Relaxed surfaces of Ge2Sb2S5 (P-3m1)

Miller indices refer to the conventional cell with roughly a = 3.8 Å, c = 17.4 Å. A slab's termination, or an adsorbate's site, needn't be the most stable one. Unless it was free, the lattice is the bulk crystal's, which may come from another functional.

A (0001) slab with N added as an adsorbate (6 Ge, 1 N, 15 S and 6 Sb atoms), relaxed in RPBE with the first 18 atoms held:
28
Lattice="0 6.5964 0 -5.7127 3.2982 0 0 0 27.7032" pbc="T T F"
S -1.904 1.099 2.792
S -3.808 4.398 2.792
S 0 4.398 2.792
Ge 0 0 4.039
Ge -1.904 3.298 4.039
Ge -3.808 6.596 4.039
S -3.808 2.199 9.202
S 0 2.199 9.202
S -1.904 5.497 9.202
Sb -1.904 1.099 10.707
Sb -3.808 4.398 10.707
Sb 0 4.398 10.707
S 0 0 12.602
S -1.904 3.298 12.602
S -3.808 6.596 12.602
Sb -3.808 2.199 14.496
Sb 0 2.199 14.496
Sb -1.904 5.497 14.496
S -1.904 1.099 16.001
S -3.809 4.398 16
S 0 4.398 16.001
Ge -2.403 2.821 21.405
Ge -5.661 8.267 21.543
Ge -2.772 6.182 21.56
N -0.828 6.729 21.803
S -0.324 1.689 21.961
S -1.875 4.448 23.046
S -3.669 8.028 22.997

A (0001) slab (6 Ge, 15 S and 6 Sb atoms), relaxed in RPBE with the first 18 atoms held:
27
Lattice="0 6.5964 0 -5.7127 3.2982 0 0 0 27.7032" pbc="T T F"
S -1.904 1.099 2.792
S -3.808 4.398 2.792
S 0 4.398 2.792
Ge 0 0 4.039
Ge -1.904 3.298 4.039
Ge -3.808 6.596 4.039
S -3.808 2.199 9.202
S 0 2.199 9.202
S -1.904 5.497 9.202
Sb -1.904 1.099 10.707
Sb -3.808 4.398 10.707
Sb 0 4.398 10.707
S 0 0 12.602
S -1.904 3.298 12.602
S -3.808 6.596 12.602
Sb -3.808 2.199 14.496
Sb 0 2.199 14.496
Sb -1.904 5.497 14.496
S -1.904 1.099 16
S -3.809 4.398 16
S 0 4.398 16
Ge -2.256 2.812 21.274
Ge -5.574 8.558 21.272
Ge -2.829 6.31 21.892
S -0.829 0.87 22.039
S -1.427 4.37 22.878
S -3.811 8.493 22.876

A (0001) slab (2 Ge, 5 S and 2 Sb atoms), relaxed in r2SCAN+rVV10:
9
Lattice="3.7877 0 0 -1.8938 3.2802 0 0 0 27.9247" pbc="T T F"
S 1.894 1.093 7.104
Ge 0 0 8.281
S 0 2.187 10.606
Sb 1.894 1.093 12.108
S 0 0 13.962
Sb 0 2.187 15.816
S 1.894 1.093 17.318
Ge 0 0 19.644
S 0 2.187 20.821
